Relaxed structures: Fd-3m C(100) on F-43m SiGe(110)

10 cells of C(100) on 3 of SiGe(110), with [01-3] along [001]; the film is strained by +4.2% and −1.7% in the plane and −0.1% along its normal. The learned potential PET-MAD placed the film on the substrate, for up to three pairs of terminations. DFT then relaxed up to 6 Å on each side of the interface, with the rest of the substrate held and the rest of the film rigid, and the same atoms of each slab alone.

The strained slab of Fd-3m C(100) alone (C160H20), relaxed in r2SCAN+rVV10:
180
Lattice="0 5.5305 0 -11.7319 0 0 0 0 28" pbc="T T F"
C -5.948 1.406 6.872
C -0.083 1.407 6.873
C -3.226 0.184 7.046
C -8.995 2.855 7.046
C -3.126 2.852 7.044
C -10.242 3.456 7.049
C -7.844 5.117 7.027
C -1.981 5.118 7.027
C -9.09 0.182 7.05
C -4.373 3.454 7.051
C -6.78 0.505 7.654
C -0.916 0.505 7.653
C -9.042 1.517 7.74
C -3.175 1.516 7.74
C -11.348 2.559 7.655
C -5.481 2.557 7.655
C -7.973 3.779 7.71
C -2.109 3.779 7.71
C -10.103 4.794 7.722
C -4.234 4.793 7.721
C -6.7 3.203 8.529
C -0.835 3.205 8.53
C -11.359 5.376 8.543
C -5.49 5.378 8.544
C -7.848 1.056 8.672
C -1.982 1.056 8.674
C -10.223 1.988 8.673
C -4.355 1.987 8.673
C -9.033 4.286 8.766
C -3.168 4.284 8.768
C -6.112 4.292 9.446
C -0.248 4.293 9.448
C -10.818 0.934 9.52
C -4.951 0.935 9.523
C -7.263 2.116 9.519
C -1.395 2.116 9.518
C -9.635 3.159 9.569
C -3.769 3.157 9.571
C -8.444 5.421 9.573
C -2.578 5.42 9.572
C -9.628 0.416 10.432
C -3.76 0.416 10.433
C -6.108 1.525 10.409
C -0.24 1.525 10.408
C -8.448 2.635 10.43
C -2.58 2.634 10.429
C -10.809 3.731 10.405
C -4.943 3.731 10.407
C -7.269 4.852 10.408
C -1.405 4.853 10.408
C -6.693 0.42 11.304
C -0.827 0.42 11.304
C -9.04 1.526 11.304
C -3.174 1.526 11.304
C -11.386 2.632 11.304
C -5.52 2.632 11.304
C -7.867 3.738 11.304
C -2.001 3.738 11.304
C -10.213 4.844 11.304
C -4.347 4.844 11.304
C -7.866 0.973 12.194
C -2.001 0.973 12.194
C -10.213 2.079 12.194
C -4.347 2.079 12.194
C -6.693 3.185 12.194
C -0.827 3.185 12.194
C -9.04 4.291 12.194
C -3.174 4.291 12.194
C -11.386 5.397 12.194
C -5.52 5.397 12.194
C -10.8 0.973 13.083
C -4.934 0.973 13.083
C -7.28 2.079 13.083
C -1.414 2.079 13.083
C -9.626 3.185 13.083
C -3.76 3.185 13.083
C -6.107 4.291 13.083
C -0.241 4.291 13.083
C -8.453 5.397 13.083
C -2.587 5.397 13.083
C -9.626 0.42 13.972
C -3.76 0.42 13.972
C -6.107 1.526 13.972
C -0.241 1.526 13.972
C -8.453 2.632 13.972
C -2.587 2.632 13.972
C -10.799 3.738 13.972
C -4.933 3.738 13.972
C -7.28 4.844 13.972
C -1.414 4.844 13.972
C -6.693 0.42 14.861
C -0.827 0.42 14.861
C -9.04 1.526 14.861
C -3.174 1.526 14.861
C -11.386 2.632 14.861
C -5.52 2.632 14.861
C -7.867 3.738 14.861
C -2.001 3.738 14.861
C -10.213 4.844 14.861
C -4.347 4.844 14.861
C -7.866 0.973 15.751
C -2.001 0.973 15.751
C -10.213 2.079 15.751
C -4.347 2.079 15.751
C -6.693 3.185 15.751
C -0.827 3.185 15.751
C -9.04 4.291 15.751
C -3.174 4.291 15.751
C -11.386 5.397 15.751
C -5.52 5.397 15.751
C -10.799 0.972 16.635
C -4.933 0.972 16.635
C -7.279 2.078 16.635
C -1.413 2.078 16.635
C -9.625 3.184 16.635
C -3.759 3.184 16.635
C -6.106 4.291 16.635
C -0.24 4.291 16.635
C -8.452 5.397 16.635
C -2.586 5.397 16.635
C -9.625 0.419 17.522
C -3.759 0.419 17.522
C -6.106 1.525 17.522
C -0.24 1.525 17.522
C -8.452 2.631 17.522
C -2.586 2.631 17.522
C -10.798 3.737 17.522
C -4.933 3.737 17.522
C -7.279 4.844 17.522
C -1.413 4.844 17.522
C -6.689 0.418 18.405
C -0.824 0.418 18.405
C -9.036 1.524 18.405
C -3.17 1.524 18.405
C -11.382 2.631 18.405
C -5.516 2.631 18.405
C -7.863 3.737 18.405
C -1.997 3.737 18.405
C -10.209 4.843 18.405
C -4.343 4.843 18.405
C -7.858 0.972 19.302
C -1.992 0.972 19.302
C -10.205 2.079 19.302
C -4.339 2.079 19.302
C -6.685 3.184 19.302
C -0.819 3.184 19.302
C -9.031 4.291 19.302
C -3.165 4.291 19.302
C -11.378 5.397 19.302
C -5.512 5.397 19.302
C -10.924 1.038 20.142
C -5.058 1.038 20.142
C -7.404 2.144 20.142
C -1.538 2.144 20.142
C -9.75 3.25 20.142
C -3.885 3.25 20.142
C -6.231 4.356 20.142
C -0.365 4.356 20.142
C -8.577 5.463 20.142
C -2.711 5.463 20.142
H -9.426 0.447 20.449
H -3.56 0.447 20.449
H -5.906 1.553 20.449
H -0.04 1.553 20.449
H -8.253 2.659 20.449
H -2.387 2.659 20.449
H -10.599 3.765 20.449
H -4.733 3.765 20.449
H -7.079 4.871 20.449
H -1.213 4.871 20.449
H -10.537 0.773 21.124
H -4.671 0.773 21.124
H -7.018 1.88 21.124
H -1.152 1.88 21.124
H -9.364 2.986 21.124
H -3.498 2.986 21.124
H -11.711 4.092 21.124
H -5.845 4.092 21.124
H -8.191 5.198 21.124
H -2.325 5.198 21.124
